Relaxed point defects in HgAsLiO4 (Cmcm)

Each is one defect in a periodic cell, named by the atoms that it adds and removes. Nearby atoms may have rearranged, and its site needn't be the most stable one. Unless it was free, the lattice is the bulk crystal's, which may come from another functional.

One O vacancy (As12Hg12Li12O47), relaxed in r2SCAN:
83
Lattice="9.3785 -4.4556 0 0 8.9112 6.429 9.3785 -22.278 0" pbc="T T T"
Hg 15.787 -22.273 0.043
Hg 9.431 -22.156 0.018
Hg 12.516 -17.775 0.056
O 9.386 -19.974 0.201
O 15.685 -20.001 0.207
O 12.507 -15.558 0.2
O 9.422 -11.01 0.19
O 6.277 -6.635 0.191
O 3.199 -2.164 0.192
O 17.678 -22.346 1.607
Li 12.622 -20.86 1.607
As 15.676 -19.059 1.607
As 9.683 -18.987 1.607
O 14.384 -17.944 1.607
Li 8.972 -16.111 1.607
As 12.509 -14.612 1.607
O 7.631 -13.537 1.607
O 11.212 -13.507 1.607
O 13.823 -13.533 1.607
Li 6.325 -11.919 1.607
Li 12.551 -11.92 1.607
As 9.423 -10.088 1.607
O 8.115 -8.993 1.607
O 10.735 -8.997 1.607
Li 9.435 -7.392 1.607
As 6.287 -5.711 1.607
O 4.989 -4.604 1.607
O 7.606 -4.637 1.607
Li 6.369 -3.03 1.607
As 3.218 -1.239 1.607
O 4.545 -0.161 1.607
O 1.93 -0.127 1.607
O 15.685 -20.001 3.008
O 12.507 -15.558 3.015
O 9.422 -11.01 3.024
O 6.277 -6.635 3.023
O 3.199 -2.164 3.022
O 9.386 -2.152 3.014
Hg 12.516 -17.775 3.158
Hg 9.432 -13.245 3.247
Hg 6.287 -8.866 3.219
Hg 12.56 -8.85 3.219
Hg 9.431 -4.334 3.196
Hg 6.409 0.005 3.171
O 15.666 -15.557 3.398
O 9.415 -15.505 3.393
O 12.56 -11.088 3.416
O 9.462 -6.581 3.429
O 6.277 -2.224 3.42
O 3.168 2.29 3.392
O 14.337 -17.587 4.782
O 16.956 -17.603 4.792
As 15.656 -16.502 4.803
Li 12.57 -14.699 4.84
O 11.282 -13.119 4.815
As 12.577 -12.012 4.831
O 8.124 -8.613 4.809
As 9.432 -7.516 4.836
Li 6.29 -5.822 4.831
Li 12.57 -5.788 4.804
O 11.282 -4.207 4.828
As 6.277 -3.135 4.841
Li 9.41 -1.305 4.791
O 4.519 0.277 4.783
O 8.124 0.298 4.834
As 3.198 1.355 4.813
As 9.432 1.395 4.808
Li 6.29 3.089 4.813
O 1.359 4.744 4.77
O 13.897 -13.089 4.86
Li 9.41 -10.216 4.852
O 10.737 -8.623 4.874
O 4.959 -4.22 4.861
O 7.578 -4.236 4.851
O 15.656 -15.591 6.224
O 6.287 -2.19 6.246
O 3.181 2.279 6.228
O 9.462 2.331 6.215
O 12.547 -11.077 6.252
O 9.415 -6.594 6.25
Hg 9.432 -4.334 6.396
Hg 6.287 0.045 6.424
Hg 3.181 4.517 6.424
